Relaxed crystal structures

EuNi2P4 (Fddd), relaxed in r2SCAN+rVV10:
{"group": "Fddd", "origin": 2, "cell": {"a": 5.146, "b": 9.302, "c": 18.913}, "sites": [["Eu", "8a", 0.125, 0.125, 0.125], ["Ni", "16g", 0.125, 0.125, 0.5042], ["P", "32h", 0.0639, 0.317, 0.569]]}

MnNiP2 (P21/m), relaxed in r2SCAN+rVV10:
{"group": "P2_1/m", "cell": {"a": 5.107, "b": 3.257, "c": 5.724, "beta": 90.09}, "sites": [["Mn", "2e", 0.004, 0.25, 0.1965], ["Ni", "2e", 0.5069, 0.25, 0.2933], ["P", "2e", 0.1905, 0.25, 0.5729], ["P", "2e", 0.7022, 0.25, 0.92]]}

MnNi2P2 (P21/m), relaxed in r2SCAN+rVV10:
{"group": "P2_1/m", "cell": {"a": 7.064, "b": 3.428, "c": 5.691, "beta": 84.06}, "sites": [["Ni", "2e", 0.3771, 0.25, -0.0431], ["Ni", "2e", 0.8771, 0.25, 0.0241], ["Mn", "2e", 0.1196, 0.25, 0.3348], ["P", "2e", 0.1349, 0.25, 0.728], ["P", "2e", 0.6572, 0.25, 0.7673]]}

WNiP2 (P63/mmc), relaxed in r2SCAN+rVV10:
{"group": "P6_3/mmc", "cell": {"a": 3.324, "c": 11.141}, "sites": [["Ni", "2a", 0, 0, 0], ["W", "2b", 0, 0, 0.25], ["P", "4f", "1/3", "2/3", 0.1125]]}

Mn5Ni6P6 (I4/mmm), relaxed in r2SCAN+rVV10:
{"group": "I4/mmm", "cell": {"a": 3.605, "c": 32.144}, "sites": [["Mn", "2a", 0, 0, 0], ["Mn", "4e", 0, 0, 0.3652], ["Mn", "4e", 0, 0, 0.1881], ["Ni", "8g", 0, 0.5, 0.0714], ["Ni", "4d", 0, 0.5, 0.25], ["P", "4e", 0, 0, 0.4669], ["P", "4e", 0, 0, 0.1162], ["P", "4e", 0, 0, 0.2932]]}

MnNi2P2 (Fmmm), relaxed in r2SCAN+rVV10:
{"group": "Fmmm", "cell": {"a": 5.224, "b": 5.324, "c": 9.067}, "sites": [["Mn", "4a", 0, 0, 0], ["Ni", "8f", 0.25, 0.25, 0.25], ["P", "8i", 0, 0, 0.3824]]}

Mn2Ni3P3 (I4/mmm), relaxed in r2SCAN+rVV10:
{"group": "I4/mmm", "cell": {"a": 3.552, "c": 32.438}, "sites": [["Mn", "4e", 0, 0, 0.3645], ["Mn", "4e", 0, 0, 0.1877], ["Ni", "8g", 0, 0.5, 0.0722], ["Ni", "4d", 0, 0.5, 0.25], ["P", "4e", 0, 0, 0.4674], ["P", "4e", 0, 0, 0.1165], ["P", "4e", 0, 0, 0.2936]]}

Mn2Ni3P3 (I4/mmm), relaxed in r2SCAN:
{"group": "I4/mmm", "cell": {"a": 3.573, "c": 32.462}, "sites": [["Mn", "4e", 0, 0, 0.3646], ["Mn", "4e", 0, 0, 0.1877], ["Ni", "8g", 0, 0.5, 0.072], ["Ni", "4d", 0, 0.5, 0.25], ["P", "4e", 0, 0, 0.4673], ["P", "4e", 0, 0, 0.1161], ["P", "4e", 0, 0, 0.2934]]}
